Relaxed structures from a DFT study of interstitial C at the Si core of the basal 90° Shockley partial in SiC (P63mc)

They can include metastable forms and reference structures, such as a clean host or a free molecule. Learned potentials proposed many of the starting structures, and made any amorphous part.

The defect in the dipole's cell (C449Si448), relaxed in r2SCAN:
897
Lattice="19.5527 -20.1928 -1.5565 17.7566 20.1928 1.5522 0 0 12.3107" pbc="T T T"
Si 8.971 -2.386 -0.185
C 8.887 -5.505 -0.063
C 17.583 -17.96 -0.014
Si 19.375 -17.341 -0.009
C 19.46 -15.448 -0.011
Si 15.952 -14.783 -0.01
Si 21.248 -14.825 -0.012
C 15.978 -12.895 -0.011
C 21.286 -12.923 -0.015
Si 14.213 -12.264 -0.011
Si 19.516 -12.287 -0.013
Si 24.854 -12.313 -0.022
C 14.207 -10.394 -0.013
C 19.521 -10.396 -0.012
C 24.864 -10.404 -0.017
Si 12.43 -9.786 -0.014
Si 17.744 -9.762 -0.012
Si 23.081 -9.763 -0.014
Si 28.431 -9.763 -0.021
C 12.41 -7.913 -0.019
C 17.718 -7.871 -0.011
C 23.067 -7.856 -0.012
C 28.437 -7.835 -0.017
Si 8.881 -7.354 -0.036
Si 14.169 -7.279 -0.012
Si 19.487 -7.242 -0.01
Si 24.848 -7.214 -0.014
Si 30.226 -7.2 -0.023
C 14.126 -5.403 -0.008
C 19.431 -5.353 -0.007
C 24.812 -5.313 -0.012
C 30.244 -5.281 -0.028
Si 10.641 -4.886 -0.019
Si 5.405 -4.814 -0.022
Si 15.871 -4.747 -0.006
Si 21.196 -4.712 -0.009
Si 26.601 -4.656 -0.01
Si 32.062 -4.678 -0.016
C 10.65 -3.056 -0.008
C 5.488 -2.928 -0.019
C 15.77 -2.856 0.003
C 21.081 -2.817 -0.009
C 26.525 -2.772 0.007
C 32.132 -2.766 -0.019
Si 13.986 -2.253 0.004
Si 3.787 -2.24 0.01
Si 19.264 -2.202 -0.002
Si 24.659 -2.151 -0.001
Si 30.324 -2.097 -0.026
C 13.784 -0.366 0.029
C 19.057 -0.317 0.003
C 24.336 -0.266 -0.007
C 36.005 -0.301 -0.002
C 4.054 -0.348 0.071
Si 5.932 0.241 0.122
Si 11.99 0.229 0.072
Si 9.405 0.204 1.202
C 26.872 -0.25 1.343
C 8.069 -3.029 1.362
C 8.97 2.095 1.413
C 20.236 -17.98 1.532
C 22.124 -15.467 1.528
C 16.816 -15.424 1.528
Si 23.923 -14.853 1.52
Si 18.593 -14.804 1.527
C 13.333 -12.869 1.529
C 18.628 -12.909 1.526
C 23.955 -12.942 1.519
Si 16.863 -12.274 1.527
Si 22.181 -12.298 1.524
C 11.55 -10.406 1.525
C 16.862 -10.392 1.527
C 22.19 -10.399 1.525
C 27.539 -10.411 1.518
Si 9.773 -9.807 1.522
Si 15.086 -9.77 1.527
Si 20.408 -9.763 1.527
Si 25.759 -9.759 1.521
C 9.763 -7.942 1.51
C 15.061 -7.889 1.526
C 20.387 -7.864 1.529
C 25.756 -7.84 1.525
Si 11.527 -7.323 1.525
Si 16.822 -7.254 1.529
Si 22.163 -7.232 1.528
Si 27.541 -7.188 1.526
C 6.254 -5.458 1.515
C 11.506 -5.462 1.529
C 16.769 -5.37 1.532
C 22.112 -5.337 1.53
C 27.535 -5.271 1.529
Si 8.026 -4.878 1.457
Si 13.239 -4.785 1.53
Si 18.523 -4.727 1.532
Si 23.887 -4.688 1.528
Si 29.346 -4.623 1.513
C 2.885 -2.873 1.54
C 13.164 -2.895 1.542
C 18.409 -2.834 1.537
C 23.773 -2.791 1.532
C 29.368 -2.71 1.502
Si 6.37 -2.36 1.526
Si 11.393 -2.31 1.526
Si 16.608 -2.217 1.543
Si 21.939 -2.185 1.534
Si 33.093 -2.164 1.526
C 21.703 -0.301 1.535
C 33.343 -0.269 1.506
Si 19.901 0.323 1.541
Si 35.154 0.342 1.526
Si 25.153 0.405 1.545
C 19.735 2.216 1.544
Si 5.185 2.795 1.543
Si 10.754 2.757 1.515
Si 16.157 2.821 1.547
Si 21.482 2.856 1.545
Si 31.874 2.92 1.549
C 5.252 4.695 1.534
C 10.69 4.66 1.53
C 16.071 4.712 1.543
C 21.405 4.741 1.546
C 31.936 4.801 1.545
Si 7.059 5.306 1.507
Si 12.472 5.316 1.539
Si 17.842 5.353 1.544
C 7.079 7.227 1.524
C 12.445 7.227 1.539
C 17.8 7.249 1.543
C 23.124 7.27 1.546
C 28.43 7.322 1.542
Si 10.656 7.854 1.535
Si 16.014 7.87 1.542
Si 21.346 7.88 1.544
Si 26.656 7.913 1.546
C 10.657 9.773 1.537
C 16.006 9.766 1.542
C 21.331 9.759 1.542
C 26.645 9.774 1.537
Si 14.228 10.405 1.541
Si 19.559 10.393 1.542
Si 24.868 10.38 1.539
C 24.865 12.247 1.534
C 14.247 12.313 1.543
C 19.571 12.284 1.543
Si 16.036 12.932 1.544
Si 21.346 12.896 1.541
C 16.089 14.828 1.547
C 21.386 14.778 1.542
Si 17.885 15.45 1.548
Si 27.478 -2.034 1.563
C 11.154 -0.42 1.593
C 1.344 -0.318 1.55
C 16.392 -0.331 1.56
Si 3.152 0.301 1.567
Si 14.57 0.285 1.584
Si 29.883 0.458 1.583
C 3.356 2.192 1.55
C 14.385 2.178 1.551
C 24.981 2.286 1.561
C 30.102 2.341 1.561
Si 26.713 2.923 1.615
C 26.69 4.8 1.565
Si 23.158 5.388 1.551
Si 28.438 5.458 1.55
C 17.996 17.347 1.555
Si 16.246 17.997 1.552
C 6.744 -0.524 1.758
C 28.202 -0.164 2.102
C 8.276 -0.528 2.471
Si 8.805 -2.358 2.905
Si 8.88 -7.34 3.044
C 8.875 -5.48 3.019
Si 10.615 -4.83 3.049
Si 30.35 -2.073 3.05
C 30.801 -0.209 3.046
Si 7.944 2.718 2.971
C 7.957 4.64 3.025
C 17.584 -17.96 3.066
Si 19.374 -17.339 3.069
C 19.459 -15.446 3.067
Si 15.964 -14.769 3.069
Si 21.247 -14.823 3.065
C 15.985 -12.887 3.067
C 21.285 -12.922 3.063
Si 14.215 -12.268 3.069
Si 19.515 -12.286 3.066
Si 24.856 -12.315 3.056
C 14.209 -10.397 3.067
C 19.52 -10.396 3.066
C 24.866 -10.404 3.061
Si 12.433 -9.79 3.064
Si 17.743 -9.764 3.067
Si 23.083 -9.761 3.064
Si 28.431 -9.759 3.058
C 12.417 -7.923 3.059
C 17.717 -7.872 3.068
C 23.071 -7.852 3.066
C 28.437 -7.83 3.064
Si 14.171 -7.28 3.063
Si 19.486 -7.243 3.068
Si 24.853 -7.206 3.064
Si 30.225 -7.192 3.063
C 14.13 -5.404 3.065
C 19.43 -5.354 3.071
C 24.819 -5.3 3.067
C 30.243 -5.268 3.065
Si 5.406 -4.82 3.064
Si 15.871 -4.745 3.071
Si 21.195 -4.713 3.07
Si 32.067 -4.679 3.064
Si 26.605 -4.623 3.065
C 5.493 -2.942 3.072
C 10.572 -2.936 3.057
C 15.767 -2.852 3.079
C 21.076 -2.82 3.073
C 32.144 -2.78 3.069
C 26.523 -2.701 3.082
Si 3.782 -2.25 3.079
Si 13.977 -2.246 3.086
Si 19.261 -2.201 3.076
Si 24.65 -2.142 3.067
C 3.972 -0.352 3.109
C 13.698 -0.365 3.141
C 19.048 -0.317 3.075
C 24.336 -0.265 3.07
C 35.999 -0.299 3.072
Si 5.765 0.239 3.146
Si 0.504 0.322 3.091
Si 17.248 0.31 3.087
Si 22.531 0.346 3.075
Si 32.555 0.378 3.061
C 6.071 2.129 3.067
C 11.664 2.12 3.086
C 17.075 2.204 3.083
C 22.368 2.237 3.084
C 32.723 2.272 3.08
Si 2.491 2.829 3.092
Si 13.455 2.783 3.09
Si 18.831 2.84 3.081
Si 24.1 2.895 3.096
Si 34.496 2.879 3.078
Si 29.305 3.028 3.112
C 13.38 4.682 3.08
C 18.746 4.727 3.081
C 24.046 4.775 3.092
C 29.315 4.873 3.091
Si 9.761 5.279 3.063
Si 15.16 5.336 3.082
Si 20.506 5.368 3.082
Si 25.796 5.427 3.098
Si 31.085 5.454 3.085
C 9.76 7.208 3.072
C 15.123 7.239 3.081
C 20.466 7.257 3.082
C 25.777 7.298 3.084
Si 7.979 7.862 3.066
Si 13.334 7.862 3.08
Si 18.685 7.876 3.081
Si 23.999 7.895 3.082
Si 29.315 7.924 3.082
C 13.331 9.77 3.079
C 18.673 9.763 3.081
C 23.985 9.763 3.078
Si 11.551 10.423 3.077
Si 16.898 10.4 3.08
Si 22.212 10.385 3.08
C 11.563 12.349 3.078
C 16.916 12.298 3.081
C 22.216 12.266 3.079
Si 18.697 12.917 3.082
Si 23.988 12.866 3.073
Si 13.36 12.959 3.079
C 18.749 14.807 3.084
C 13.399 14.862 3.079
Si 20.535 15.426 3.083
Si 15.21 15.473 3.083
C 15.311 17.373 3.086
Si 18.907 17.979 3.093
Si 11.82 0.22 3.187
C 27.563 2.401 3.197
Si 27.946 0.637 3.693
Si 8.338 0.213 4.293
C 8.055 -3.008 4.496
C 8.797 2.08 4.502
C 20.236 -17.978 4.607
C 22.124 -15.465 4.603
C 16.815 -15.428 4.607
Si 23.923 -14.851 4.595
Si 18.593 -14.806 4.607
C 13.327 -12.88 4.607
C 18.628 -12.91 4.606
C 23.955 -12.941 4.595
Si 16.863 -12.275 4.607
Si 22.181 -12.297 4.601
C 11.551 -10.404 4.603
C 16.861 -10.393 4.607
C 22.19 -10.397 4.603
C 27.538 -10.412 4.594
Si 9.773 -9.807 4.597
Si 15.086 -9.769 4.605
Si 20.409 -9.762 4.605
Si 25.76 -9.757 4.599
C 9.764 -7.944 4.583
C 15.06 -7.886 4.604
C 20.388 -7.863 4.607
C 25.757 -7.835 4.603
Si 11.526 -7.32 4.589
Si 16.822 -7.254 4.607
Si 22.165 -7.229 4.606
Si 27.54 -7.179 4.604
C 6.254 -5.464 4.596
C 11.504 -5.456 4.582
C 16.767 -5.369 4.61
C 22.115 -5.333 4.609
C 27.527 -5.247 4.612
Si 8.018 -4.869 4.556
Si 13.245 -4.796 4.604
Si 18.522 -4.727 4.611
Si 23.892 -4.681 4.609
Si 29.328 -4.594 4.599
C 2.887 -2.867 4.62
C 13.179 -2.916 4.614
C 18.407 -2.834 4.615
C 23.784 -2.783 4.615
C 29.32 -2.616 4.602
Si 11.412 -2.363 4.627
Si 6.373 -2.3 4.608
Si 16.608 -2.216 4.618
Si 21.936 -2.18 4.613
Si 33.114 -2.168 4.598
Si 27.366 -2.058 4.648
C 1.358 -0.318 4.64
C 16.404 -0.33 4.625
C 21.671 -0.3 4.601
C 33.369 -0.275 4.605
Si 14.595 0.288 4.641
Si 19.882 0.324 4.612
Si 35.164 0.341 4.615
Si 25.094 0.381 4.627
Si 30.027 0.572 4.559
C 3.37 2.187 4.634
C 14.4 2.181 4.624
C 19.724 2.218 4.619
C 24.965 2.283 4.643
C 30.182 2.427 4.639
Si 10.685 2.685 4.598
Si 5.205 2.78 4.627
Si 16.165 2.824 4.622
Si 21.469 2.86 4.618
Si 31.922 2.96 4.626
C 10.657 4.619 4.609
C 5.259 4.685 4.614
C 16.076 4.714 4.62
C 21.4 4.746 4.621
C 31.958 4.829 4.622
Si 7.066 5.293 4.586
Si 12.455 5.297 4.616
Si 17.844 5.355 4.621
Si 23.15 5.404 4.621
Si 28.432 5.46 4.635
C 7.082 7.22 4.601
C 12.437 7.217 4.616
C 17.802 7.25 4.62
C 23.121 7.281 4.62
C 28.43 7.325 4.625
Si 10.653 7.856 4.611
Si 16.015 7.871 4.619
Si 21.343 7.884 4.62
Si 26.653 7.913 4.623
C 10.657 9.774 4.613
C 16.007 9.766 4.618
C 21.328 9.762 4.619
C 26.643 9.774 4.614
Si 14.228 10.408 4.617
Si 19.557 10.394 4.62
Si 24.868 10.382 4.616
C 14.247 12.316 4.616
C 19.569 12.284 4.62
C 24.865 12.253 4.611
Si 16.036 12.933 4.619
Si 21.344 12.895 4.618
C 16.089 14.828 4.62
C 21.385 14.777 4.62
Si 17.886 15.452 4.623
C 17.997 17.35 4.63
Si 16.244 17.997 4.626
C 6.592 -0.404 4.688
Si 3.179 0.296 4.666
Si 26.669 2.997 4.687
C 26.665 4.85 4.656
C 11.024 -0.534 4.837
C 26.851 -0.234 4.851
C 9.481 -0.555 5.513
Si 8.971 -2.386 5.97
C 17.591 -17.962 6.144
Si 19.379 -17.341 6.148
C 19.462 -15.448 6.145
Si 15.949 -14.789 6.144
Si 21.249 -14.824 6.144
C 15.975 -12.899 6.144
C 21.287 -12.922 6.141
Si 14.211 -12.267 6.143
Si 19.516 -12.287 6.143
Si 24.855 -12.313 6.133
C 14.206 -10.395 6.143
C 19.521 -10.396 6.143
C 24.865 -10.402 6.138
Si 12.43 -9.785 6.141
Si 17.743 -9.763 6.144
Si 23.083 -9.759 6.141
Si 28.432 -9.763 6.133
C 12.41 -7.912 6.136
C 17.717 -7.871 6.145
C 23.072 -7.85 6.144
C 28.44 -7.836 6.136
Si 8.88 -7.353 6.12
Si 14.169 -7.279 6.143
Si 19.486 -7.242 6.146
Si 24.855 -7.205 6.143
Si 30.231 -7.204 6.129
C 8.887 -5.505 6.092
C 14.127 -5.403 6.147
C 19.429 -5.353 6.149
C 24.823 -5.295 6.149
C 30.256 -5.287 6.122
Si 10.641 -4.886 6.136
Si 5.405 -4.814 6.133
Si 15.871 -4.746 6.15
Si 21.193 -4.712 6.148
Si 32.077 -4.688 6.135
C 10.65 -3.055 6.147
C 5.487 -2.928 6.136
C 32.163 -2.784 6.133
Si 30.38 -2.105 6.118
C 24.224 -0.265 6.131
C 30.713 -0.218 6.108
Si 22.48 0.345 6.143
Si 32.533 0.374 6.135
C 11.691 2.122 6.142
Si 7.955 2.722 6.09
C 7.961 4.644 6.124
Si 9.762 5.283 6.143
C 9.761 7.21 6.149
Si 7.979 7.862 6.143
Si 26.612 -4.625 6.171
C 15.771 -2.855 6.158
C 21.072 -2.817 6.151
C 26.555 -2.693 6.225
Si 13.986 -2.252 6.16
Si 3.786 -2.24 6.165
Si 19.257 -2.2 6.155
Si 24.633 -2.125 6.171
C 13.785 -0.365 6.185
C 4.053 -0.347 6.226
C 19.045 -0.314 6.161
C 36.011 -0.302 6.151
Si 11.991 0.229 6.227
Si 0.5 0.323 6.168
Si 17.237 0.31 6.17
C 6.101 2.138 6.183
C 17.07 2.203 6.165
C 22.347 2.242 6.157
C 32.722 2.264 6.16
C 27.521 2.36 6.225
Si 2.489 2.833 6.167
Si 13.468 2.795 6.154
Si 18.828 2.839 6.161
Si 24.065 2.933 6.158
Si 34.498 2.874 6.161
Si 29.279 2.963 6.179
C 13.385 4.689 6.155
C 18.745 4.727 6.161
C 24.031 4.802 6.16
C 29.299 4.833 6.172
Si 15.163 5.339 6.157
Si 20.506 5.369 6.161
Si 31.072 5.436 6.16
Si 25.781 5.455 6.18
C 15.126 7.241 6.157
C 20.467 7.258 6.16
C 25.77 7.317 6.167
Si 13.335 7.861 6.154
Si 18.685 7.876 6.16
Si 23.994 7.902 6.161
Si 29.314 7.928 6.16
C 13.333 9.768 6.154
C 18.672 9.764 6.159
C 23.982 9.768 6.156
Si 11.553 10.419 6.152
Si 16.898 10.4 6.158
Si 22.21 10.388 6.158
C 11.569 12.339 6.151
C 16.916 12.299 6.158
C 22.215 12.268 6.157
Si 18.697 12.918 6.159
Si 23.988 12.864 6.152
Si 13.363 12.955 6.155
C 18.749 14.809 6.161
C 13.407 14.855 6.155
Si 20.535 15.428 6.161
Si 15.216 15.47 6.159
C 15.324 17.368 6.163
Si 18.908 17.979 6.173
Si 5.931 0.242 6.278
Si 27.154 0.542 6.538
Si 9.405 0.204 7.357
C 8.069 -3.029 7.518
Si 8.026 -4.878 7.612
Si 25.068 0.532 7.584
C 8.97 2.095 7.568
C 20.236 -17.98 7.69
C 22.124 -15.468 7.684
C 16.814 -15.428 7.682
Si 23.923 -14.853 7.676
Si 18.591 -14.806 7.682
C 13.331 -12.874 7.683
C 18.627 -12.911 7.681
C 23.955 -12.942 7.674
Si 16.861 -12.277 7.681
Si 22.181 -12.298 7.679
C 11.551 -10.404 7.681
C 16.861 -10.394 7.681
C 22.19 -10.398 7.68
C 27.54 -10.414 7.672
Si 9.773 -9.805 7.679
Si 15.086 -9.771 7.682
Si 20.408 -9.763 7.682
Si 25.76 -9.76 7.676
C 9.763 -7.942 7.667
C 15.061 -7.889 7.681
C 20.387 -7.864 7.684
C 25.76 -7.839 7.68
Si 11.527 -7.322 7.681
Si 16.822 -7.254 7.684
Si 22.163 -7.23 7.683
Si 27.548 -7.196 7.679
C 6.253 -5.458 7.67
C 11.506 -5.462 7.685
C 16.768 -5.37 7.688
C 22.111 -5.336 7.686
C 27.554 -5.279 7.683
Si 13.238 -4.785 7.685
Si 18.522 -4.726 7.689
Si 23.884 -4.685 7.685
Si 29.381 -4.66 7.675
C 2.884 -2.872 7.696
C 13.165 -2.894 7.698
C 18.406 -2.833 7.695
C 23.762 -2.791 7.689
C 29.455 -2.762 7.676
Si 6.369 -2.36 7.681
Si 11.393 -2.31 7.682
Si 16.606 -2.216 7.7
Si 21.928 -2.181 7.691
Si 33.115 -2.172 7.68
Si 27.658 -2.107 7.726
C 11.154 -0.42 7.748
C 1.342 -0.318 7.708
C 16.392 -0.33 7.72
C 21.678 -0.298 7.695
C 33.374 -0.279 7.67
Si 3.151 0.301 7.723
Si 14.571 0.286 7.742
Si 19.887 0.325 7.702
Si 35.17 0.338 7.686
Si 29.963 0.398 7.667
C 3.356 2.192 7.706
C 14.385 2.179 7.707
C 19.727 2.218 7.701
C 30.1 2.294 7.709
C 24.913 2.389 7.709
Si 5.184 2.795 7.699
Si 10.755 2.757 7.67
Si 16.158 2.821 7.704
Si 21.471 2.862 7.7
Si 31.875 2.902 7.697
Si 26.662 3.007 7.739
C 5.252 4.695 7.689
C 10.691 4.66 7.685
C 16.072 4.712 7.699
C 21.4 4.746 7.703
C 31.93 4.787 7.698
C 26.668 4.858 7.723
Si 7.059 5.306 7.662
Si 12.472 5.316 7.694
Si 17.843 5.354 7.7
Si 23.149 5.403 7.707
Si 28.43 5.47 7.701
C 7.079 7.227 7.679
C 12.446 7.227 7.694
C 17.801 7.249 7.699
C 23.121 7.281 7.703
C 28.428 7.332 7.698
Si 10.656 7.855 7.689
Si 16.015 7.87 7.697
Si 21.343 7.884 7.7
Si 26.652 7.922 7.702
C 10.658 9.773 7.691
C 16.007 9.766 7.697
C 21.328 9.763 7.697
C 26.644 9.78 7.693
Si 14.228 10.405 7.695
Si 19.557 10.395 7.698
Si 24.866 10.382 7.695
C 24.863 12.249 7.69
C 14.247 12.312 7.695
C 19.569 12.286 7.698
Si 16.036 12.931 7.697
Si 21.344 12.897 7.696
C 16.09 14.826 7.699
C 21.386 14.779 7.697
Si 17.886 15.45 7.701
C 17.999 17.346 7.708
Si 16.25 17.996 7.704
C 28.201 -0.249 7.818
C 6.743 -0.524 7.913
C 8.276 -0.528 8.626
Si 8.805 -2.358 9.061
Si 7.944 2.718 9.126
C 17.578 -17.961 9.223
Si 19.371 -17.34 9.226
C 19.457 -15.447 9.222
Si 15.959 -14.774 9.221
Si 21.245 -14.824 9.22
C 15.982 -12.891 9.222
C 21.284 -12.922 9.218
Si 14.215 -12.268 9.222
Si 19.514 -12.287 9.22
Si 24.856 -12.316 9.21
C 14.209 -10.397 9.221
C 19.52 -10.396 9.221
C 24.866 -10.405 9.215
Si 12.433 -9.79 9.22
Si 17.742 -9.764 9.221
Si 23.083 -9.762 9.219
Si 28.433 -9.766 9.212
C 12.417 -7.923 9.215
C 17.717 -7.873 9.223
C 23.072 -7.852 9.221
C 28.441 -7.842 9.217
Si 8.88 -7.34 9.2
Si 14.171 -7.28 9.218
Si 19.486 -7.243 9.223
Si 24.854 -7.21 9.219
Si 30.231 -7.209 9.222
C 8.875 -5.48 9.175
C 14.129 -5.404 9.22
C 19.429 -5.354 9.226
C 24.823 -5.301 9.218
C 30.258 -5.292 9.227
Si 5.406 -4.82 9.22
Si 10.615 -4.83 9.205
Si 15.87 -4.745 9.227
Si 21.193 -4.712 9.226
Si 32.082 -4.695 9.223
Si 26.614 -4.643 9.207
C 5.493 -2.942 9.228
C 10.572 -2.936 9.212
C 15.766 -2.852 9.236
C 21.073 -2.819 9.23
C 32.175 -2.798 9.229
C 26.559 -2.714 9.187
Si 3.781 -2.25 9.235
Si 13.977 -2.246 9.242
Si 19.26 -2.202 9.234
Si 24.666 -2.135 9.193
Si 30.403 -2.115 9.218
C 19.053 -0.316 9.241
C 36 -0.3 9.239
C 24.372 -0.249 9.162
C 30.815 -0.245 9.181
Si 17.25 0.311 9.249
Si 22.541 0.352 9.211
Si 32.565 0.366 9.214
C 6.071 2.129 9.222
C 11.665 2.12 9.242
C 17.076 2.204 9.242
C 22.359 2.241 9.242
C 32.722 2.261 9.231
Si 2.492 2.829 9.248
Si 13.456 2.783 9.246
Si 18.832 2.84 9.241
Si 34.496 2.875 9.232
Si 29.294 3.013 9.235
C 7.957 4.64 9.18
C 13.38 4.681 9.236
C 18.747 4.728 9.24
C 29.309 4.862 9.233
Si 9.761 5.279 9.219
Si 15.16 5.335 9.238
Si 20.507 5.369 9.242
Si 31.08 5.447 9.235
C 9.76 7.207 9.227
C 15.124 7.239 9.236
C 20.467 7.258 9.24
C 25.772 7.314 9.246
Si 7.979 7.86 9.221
Si 13.335 7.862 9.235
Si 18.686 7.876 9.238
Si 23.995 7.9 9.243
Si 29.315 7.927 9.236
C 13.332 9.768 9.235
C 18.672 9.764 9.236
C 23.983 9.767 9.236
Si 11.553 10.419 9.231
Si 16.898 10.4 9.236
Si 22.21 10.388 9.236
C 11.566 12.343 9.231
C 16.915 12.298 9.237
C 22.215 12.268 9.234
Si 18.696 12.917 9.237
Si 23.988 12.866 9.228
Si 13.363 12.953 9.233
C 18.749 14.807 9.24
C 13.407 14.853 9.234
Si 20.535 15.426 9.239
Si 15.217 15.468 9.238
C 15.325 17.366 9.242
Si 18.906 17.978 9.249
C 3.971 -0.352 9.265
C 13.698 -0.365 9.297
Si 5.765 0.239 9.301
Si 11.82 0.22 9.343
Si 0.504 0.321 9.252
C 27.542 2.388 9.266
Si 24.073 2.93 9.255
C 24.036 4.8 9.258
Si 25.785 5.451 9.257
Si 27.885 0.57 9.458
Si 8.338 0.213 10.448
Si 29.959 0.56 10.628
C 23.955 -12.942 10.75
C 27.539 -10.414 10.75
C 9.764 -7.945 10.739
Si 11.526 -7.32 10.745
C 11.504 -5.457 10.737
Si 8.018 -4.869 10.711
Si 29.329 -4.615 10.75
C 8.055 -3.008 10.651
C 23.796 -2.778 10.75
C 29.32 -2.634 10.739
C 26.868 -0.267 10.708
Si 25.103 0.385 10.738
C 8.797 2.08 10.657
Si 7.066 5.292 10.742
C 20.233 -17.978 10.763
C 22.123 -15.466 10.758
C 16.811 -15.428 10.761
Si 23.922 -14.852 10.751
Si 18.59 -14.807 10.762
C 13.331 -12.876 10.762
C 18.627 -12.911 10.76
Si 16.862 -12.275 10.761
Si 22.18 -12.298 10.756
C 11.551 -10.407 10.759
C 16.861 -10.393 10.761
C 22.19 -10.399 10.757
Si 9.774 -9.808 10.754
Si 15.086 -9.769 10.76
Si 20.409 -9.763 10.759
Si 25.759 -9.761 10.754
C 15.06 -7.887 10.759
C 20.388 -7.863 10.761
C 25.756 -7.841 10.757
Si 16.822 -7.254 10.761
Si 22.165 -7.23 10.76
Si 27.542 -7.194 10.753
C 6.255 -5.465 10.752
C 16.767 -5.37 10.765
C 22.117 -5.333 10.761
C 27.531 -5.274 10.752
Si 13.245 -4.796 10.759
Si 18.522 -4.727 10.766
Si 23.895 -4.682 10.757
C 2.887 -2.867 10.776
C 13.178 -2.916 10.77
C 18.407 -2.835 10.772
Si 11.412 -2.363 10.782
Si 6.373 -2.3 10.764
Si 16.608 -2.217 10.775
Si 21.948 -2.183 10.762
Si 33.111 -2.169 10.767
Si 27.363 -2.122 10.775
C 6.593 -0.404 10.843
C 1.359 -0.318 10.799
C 16.405 -0.331 10.783
C 21.72 -0.298 10.761
C 33.344 -0.274 10.776
Si 3.179 0.296 10.823
Si 14.596 0.287 10.798
Si 19.906 0.324 10.773
Si 35.153 0.341 10.779
C 3.37 2.187 10.79
C 14.401 2.181 10.78
C 19.733 2.216 10.78
C 24.979 2.281 10.779
C 30.158 2.406 10.764
Si 10.685 2.685 10.754
Si 5.205 2.78 10.783
Si 16.165 2.824 10.779
Si 21.478 2.857 10.784
Si 31.908 2.948 10.768
Si 26.683 2.991 10.785
C 10.657 4.619 10.764
C 5.259 4.685 10.77
C 16.076 4.714 10.776
C 21.403 4.743 10.783
C 26.675 4.839 10.794
C 31.95 4.819 10.772
Si 12.455 5.296 10.771
Si 17.844 5.355 10.777
Si 23.152 5.402 10.792
Si 28.438 5.46 10.781
C 7.082 7.219 10.757
C 12.438 7.216 10.771
C 17.802 7.25 10.776
C 23.121 7.279 10.784
C 28.431 7.324 10.776
Si 10.655 7.854 10.767
Si 16.016 7.871 10.775
Si 21.344 7.884 10.779
Si 26.654 7.914 10.782
C 10.659 9.771 10.769
C 16.007 9.766 10.774
C 21.329 9.762 10.775
C 26.644 9.773 10.772
Si 14.229 10.407 10.773
Si 19.557 10.394 10.776
Si 24.868 10.382 10.773
C 14.247 12.314 10.774
C 19.569 12.284 10.776
C 24.865 12.252 10.767
Si 16.037 12.932 10.776
Si 21.344 12.895 10.775
C 16.089 14.827 10.779
C 21.385 14.777 10.776
Si 17.886 15.451 10.78
C 17.998 17.35 10.788
Si 16.246 17.996 10.786
C 11.023 -0.534 10.992
C 9.481 -0.555 11.669
Si 27.418 0.565 12.206
Si 7.955 2.722 12.245
C 30.581 -0.196 12.264
Si 0.497 0.323 12.324
Si 17.243 0.31 12.325
Si 22.542 0.341 12.311
Si 32.475 0.388 12.293
C 6.101 2.138 12.338
C 11.691 2.121 12.297
C 17.073 2.203 12.32
C 22.375 2.234 12.319
C 32.7 2.27 12.313
C 27.569 2.365 12.326
Si 2.488 2.832 12.322
Si 13.468 2.795 12.309
Si 18.832 2.838 12.319
Si 24.107 2.893 12.329
Si 34.487 2.874 12.315
Si 29.322 2.99 12.318
C 7.961 4.643 12.279
C 13.385 4.688 12.311
C 18.746 4.726 12.317
C 24.049 4.772 12.325
C 29.311 4.845 12.319
Si 9.762 5.282 12.298
Si 15.163 5.339 12.312
Si 20.507 5.367 12.319
Si 25.798 5.425 12.34
Si 31.081 5.444 12.315
C 9.761 7.21 12.305
C 15.125 7.24 12.313
C 20.466 7.256 12.317
C 25.777 7.296 12.324
Si 7.979 7.86 12.299
Si 13.335 7.861 12.309
Si 18.685 7.876 12.316
Si 24 7.894 12.32
Si 29.315 7.925 12.315
C 13.333 9.767 12.31
C 18.672 9.763 12.314
C 23.986 9.763 12.312
Si 11.554 10.416 12.31
Si 16.898 10.399 12.314
Si 22.212 10.385 12.313
C 11.57 12.334 12.313
C 16.916 12.299 12.315
C 22.216 12.265 12.312
Si 18.697 12.917 12.315
Si 23.989 12.863 12.307
Si 13.363 12.953 12.316
C 18.749 14.808 12.318
C 13.408 14.854 12.32
Si 20.535 15.428 12.318
Si 15.216 15.47 12.319
C 15.322 17.37 12.325
Si 18.908 17.979 12.33
